Relaxed structures: Ir(001) on Cu2O(111) (cuprite structure)

The metal film is strained to fit the substrate, and the learned potential PET-MAD placed it. DFT then relaxed the substrate's upper half and the film's two nearest planes, with the rest of the film rigid.

The substrate's slab alone (48 Cu and 24 O atoms), relaxed in r2SCAN+rVV10:
72
Lattice="5.9805 0 0 2.9903 15.5379 0 0 0 27.0585" pbc="T T F"
O 3.434 5.028 5.5
O 6.424 10.207 5.5
O 3.434 15.386 5.5
Cu 3.418 3.344 6.139
Cu 6.409 8.524 6.139
Cu 3.418 13.703 6.139
Cu 4.92 0.591 6.181
Cu 1.82 0.795 6.198
Cu 1.93 5.77 6.181
Cu 4.81 5.974 6.198
Cu 4.92 10.95 6.181
Cu 7.8 11.153 6.198
Cu 1.068 3.242 6.388
Cu 4.058 8.421 6.388
Cu 7.048 13.601 6.388
O 3.425 1.579 6.677
O 6.415 6.758 6.677
O 3.425 11.937 6.677
O 5.958 3.451 7.92
O 2.968 8.63 7.92
O 5.958 13.809 7.92
Cu 3.155 1.663 8.526
Cu 6.145 6.842 8.526
Cu 3.154 12.022 8.526
Cu 6.007 1.746 8.591
Cu 4.501 4.321 8.583
Cu 3.017 6.925 8.591
Cu 7.491 9.5 8.583
Cu 6.007 12.104 8.591
Cu 4.501 14.679 8.583
Cu 1.445 4.311 8.654
Cu 4.435 9.49 8.654
Cu 7.426 14.669 8.654
O 0 0 9.155
O 2.99 5.179 9.155
O 5.981 10.359 9.155
O 2.948 1.75 10.333
O 5.794 6.98 10.311
O 2.916 12.132 10.326
Cu 5.897 5.203 10.817
Cu 2.919 10.33 10.773
Cu 4.478 13.022 10.779
Cu 1.454 2.63 10.924
Cu 4.474 2.619 10.889
Cu 4.279 7.845 10.91
Cu 7.314 7.829 10.909
Cu 7.376 12.989 10.902
Cu 2.922 0.021 10.962
Cu 5.846 0.105 10.998
Cu 2.727 5.3 10.996
Cu 5.657 10.487 11.007
O 5.955 3.495 11.536
O 2.802 8.671 11.629
O 5.923 13.844 11.627
O 5.642 0.241 12.843
O 2.369 5.453 12.829
Cu 7.649 9.651 12.794
O 5.058 10.74 12.799
Cu 4.983 4.2 13.001
Cu 4.714 13.943 13.095
Cu 5.309 8.953 13.245
Cu 1.277 1.021 13.275
Cu 4.138 1.221 13.281
Cu 2.596 3.681 13.302
Cu 3.922 6.332 13.306
Cu 6.742 6.279 13.259
Cu 3.502 11.622 13.347
Cu 6.556 11.639 13.401
Cu 8.346 14.059 13.419
O 2.651 1.994 13.934
O 5.356 7.262 13.886
O 8.023 12.421 14.097

The substrate's slab alone (48 Cu and 24 O atoms), relaxed in r2SCAN+rVV10:
72
Lattice="5.9805 0 0 2.9903 15.5379 0 0 0 27.0585" pbc="T T F"
O 3.434 5.028 5.5
O 6.424 10.207 5.5
O 3.434 15.386 5.5
Cu 3.418 3.344 6.139
Cu 6.409 8.524 6.139
Cu 3.418 13.703 6.139
Cu 4.92 0.591 6.181
Cu 1.82 0.795 6.198
Cu 1.93 5.77 6.181
Cu 4.81 5.974 6.198
Cu 4.92 10.95 6.181
Cu 7.8 11.153 6.198
Cu 1.068 3.242 6.388
Cu 4.058 8.421 6.388
Cu 7.048 13.601 6.388
O 3.425 1.579 6.677
O 6.415 6.758 6.677
O 3.425 11.937 6.677
O 5.958 3.451 7.92
O 2.968 8.63 7.92
O 5.958 13.809 7.92
Cu 3.155 1.663 8.526
Cu 6.145 6.842 8.526
Cu 3.154 12.022 8.526
Cu 6.007 1.746 8.591
Cu 4.501 4.321 8.583
Cu 3.017 6.925 8.591
Cu 7.491 9.5 8.583
Cu 6.007 12.104 8.591
Cu 4.501 14.679 8.583
Cu 1.445 4.311 8.654
Cu 4.435 9.49 8.654
Cu 7.426 14.669 8.654
O 0 0 9.155
O 2.99 5.179 9.155
O 5.981 10.359 9.155
O 2.962 1.743 10.332
O 5.952 6.922 10.332
O 2.962 12.102 10.332
Cu 4.517 2.598 10.844
Cu 1.527 7.777 10.844
Cu 4.517 12.957 10.844
Cu 1.454 2.595 10.928
Cu 5.933 5.176 10.917
Cu 4.445 7.774 10.928
Cu 2.943 10.355 10.917
Cu 7.435 12.954 10.928
Cu 5.933 15.534 10.917
Cu 5.803 0.052 11.001
Cu 2.813 5.231 11.001
Cu 5.803 10.41 11.001
O 5.978 3.466 11.591
O 2.987 8.646 11.591
O 5.978 13.825 11.591
O 5.529 0.118 12.847
O 2.539 5.297 12.847
O 5.529 10.476 12.847
Cu 4.895 3.625 13.129
Cu 1.905 8.804 13.129
Cu 4.895 13.983 13.129
Cu 1.152 0.903 13.317
Cu 4.035 1.106 13.333
Cu 4.142 6.083 13.317
Cu 7.025 6.286 13.333
Cu 7.133 11.262 13.317
Cu 4.035 11.465 13.333
Cu 2.547 3.526 13.378
Cu 5.537 8.705 13.378
Cu 8.527 13.885 13.378
O 2.531 1.84 14.016
O 5.521 7.02 14.016
O 2.531 12.199 14.016

The strained film alone (52 Ir atoms), relaxed in r2SCAN+rVV10:
52
Lattice="5.9805 0 0 2.9903 15.5379 0 0 0 27.0585" pbc="T T F"
Ir 5.285 0.642 16.276
Ir 1.834 1.837 16.276
Ir 4.365 3.032 16.276
Ir 0.914 4.227 16.276
Ir 3.444 5.423 16.276
Ir 5.975 6.618 16.276
Ir 2.524 7.813 16.276
Ir 5.055 9.008 16.276
Ir 7.585 10.203 16.276
Ir 4.135 11.399 16.276
Ir 6.665 12.594 16.276
Ir 3.214 13.789 16.276
Ir 5.745 14.984 16.276
Ir 1.03 0.045 18.135
Ir 3.561 1.24 18.135
Ir 6.091 2.435 18.135
Ir 2.64 3.631 18.135
Ir 5.171 4.826 18.135
Ir 1.72 6.021 18.135
Ir 4.251 7.216 18.135
Ir 6.781 8.412 18.135
Ir 3.331 9.607 18.135
Ir 5.861 10.802 18.135
Ir 2.41 11.997 18.135
Ir 4.941 13.192 18.135
Ir 7.471 14.388 18.135
Ir 5.286 0.644 20.095
Ir 1.836 1.839 20.095
Ir 4.366 3.035 20.095
Ir 0.916 4.23 20.095
Ir 3.446 5.425 20.095
Ir 5.976 6.62 20.095
Ir 2.526 7.815 20.095
Ir 5.056 9.011 20.095
Ir 7.587 10.206 20.095
Ir 4.136 11.401 20.095
Ir 6.666 12.596 20.095
Ir 3.216 13.792 20.095
Ir 5.746 14.987 20.095
Ir 1.031 0.047 22.012
Ir 3.561 1.242 22.012
Ir 6.091 2.437 22.012
Ir 2.641 3.632 22.012
Ir 5.171 4.827 22.012
Ir 1.721 6.023 22.012
Ir 4.251 7.218 22.012
Ir 6.781 8.413 22.012
Ir 3.331 9.608 22.012
Ir 5.861 10.804 22.012
Ir 2.411 11.999 22.012
Ir 4.941 13.194 22.012
Ir 7.471 14.389 22.012
